Relaxed surfaces of HfZnGe2 (P4/nmm)

Miller indices refer to the conventional cell with roughly a = 3.9 Å, c = 9.3 Å. A slab's termination, or an adsorbate's site, needn't be the most stable one. Unless it was free, the lattice is the bulk crystal's, which may come from another functional.

A (112) slab with H added as an adsorbate (Ge16HHf8Zn8), relaxed in RPBE with the first 16 atoms held:
33
Lattice="5.487 0 0 0 10.9026 0 0 0 22.5766" pbc="T T F"
Ge 0 10.392 6.059
Zn 1.434 8.126 6.317
Zn 4.053 8.126 6.317
Ge 1.407 2.607 6.4
Ge 4.08 2.607 6.4
Ge 0 5.825 6.419
Hf 2.744 5.175 6.652
Hf 2.744 10.869 6.694
Hf 0 3.903 8.704
Ge 2.744 9.006 8.689
Ge 1.367 1.322 8.823
Ge 4.12 1.322 8.823
Zn 1.346 6.712 8.796
Zn 4.141 6.712 8.796
Hf 0 9.655 8.883
Ge 2.744 4.347 9.167
Ge 5.458 7.759 10.908
Hf 2.753 2.49 11.206
Ge 1.364 10.862 11.179
Zn 1.387 5.415 11.268
Zn 4.086 5.406 11.264
Ge 4.112 10.811 11.272
Ge 0.016 3.11 11.382
Hf 2.707 8.237 11.405
Hf 0.023 1.256 13.401
Hf 0.06 6.996 13.476
Ge 2.777 6.24 13.601
Ge 1.372 9.544 13.629
Ge 4.127 9.554 13.627
Zn 1.323 3.995 13.749
Zn 4.217 3.994 13.741
Ge 2.775 1.745 14.032
H 1.011 8.083 14.827

A (112) slab with H added as an adsorbate (Ge16HHf8Zn8), relaxed in RPBE with the first 16 atoms held:
33
Lattice="5.487 0 0 0 10.9026 0 0 0 22.5766" pbc="T T F"
Ge 0 10.392 6.059
Zn 1.434 8.126 6.317
Zn 4.053 8.126 6.317
Ge 1.407 2.607 6.4
Ge 4.08 2.607 6.4
Ge 0 5.825 6.419
Hf 2.744 5.175 6.652
Hf 2.744 10.869 6.694
Hf 0 3.903 8.704
Ge 2.744 9.006 8.689
Ge 1.367 1.322 8.823
Ge 4.12 1.322 8.823
Zn 1.346 6.712 8.796
Zn 4.141 6.712 8.796
Hf 0 9.655 8.883
Ge 2.744 4.347 9.167
Ge 0 7.778 10.909
Hf 2.744 2.474 11.172
Ge 1.374 10.823 11.245
Ge 4.113 10.823 11.245
Zn 1.4 5.449 11.293
Zn 4.087 5.449 11.293
Hf 2.744 8.253 11.331
Ge 0 3.195 11.432
Hf 0 1.283 13.362
Hf 0 6.966 13.448
Ge 2.744 6.396 13.623
Ge 1.345 9.56 13.676
Ge 4.142 9.56 13.676
Zn 1.375 4.024 13.785
Zn 4.112 4.024 13.785
Ge 2.744 1.75 14.067
H 0 5.165 14.467
